Relaxed surfaces of SrRa2Ti2O7 (I4/mmm)

Miller indices refer to the conventional cell with roughly a = 4.0 Å, c = 21.6 Å. A slab's termination, or an adsorbate's site, needn't be the most stable one. Unless it was free, the lattice is the bulk crystal's, which may come from another functional.

A (001) slab (7 O, 2 Ra, 1 Sr and 2 Ti atoms), relaxed in r2SCAN:
12
Lattice="3.9983 0 0 0 3.9983 0 0 0 23.7932" pbc="T T F"
Ra 0 0 7.957
O 1.999 1.999 8.013
Ti 1.999 1.999 9.939
O 1.999 0 9.97
O 0 1.999 9.97
Sr 0 0 11.897
O 1.999 1.999 11.897
O 1.999 0 13.823
O 0 1.999 13.823
Ti 1.999 1.999 13.854
Ra 0 0 15.836
O 1.999 1.999 15.78

A (001) slab (14 O, 4 Ra, 2 Sr and 4 Ti atoms), relaxed in r2SCAN with the first 14 atoms held:
24
Lattice="3.9983 0 0 0 3.9983 0 0 0 34.6535" pbc="T T F"
Sr 0 0 11.897
O 1.999 1.999 11.897
O 1.999 0 13.809
O 0 1.999 13.809
Ti 1.999 1.999 13.843
Ra 0 0 15.833
O 1.999 1.999 15.798
Ra 1.999 1.999 18.82
O 0 0 18.856
Ti 0 0 20.811
O 1.999 0 20.844
O 0 1.999 20.844
O 0 0 22.757
Sr 1.999 1.999 22.757
Ra 0 0 7.96
O 1.999 1.999 8.014
Ti 1.999 1.999 9.94
O 1.999 0 9.972
O 0 1.999 9.972
Ti 0 0 24.713
O 1.999 0 24.682
O 0 1.999 24.682
O 0 0 26.639
Ra 1.999 1.999 26.693
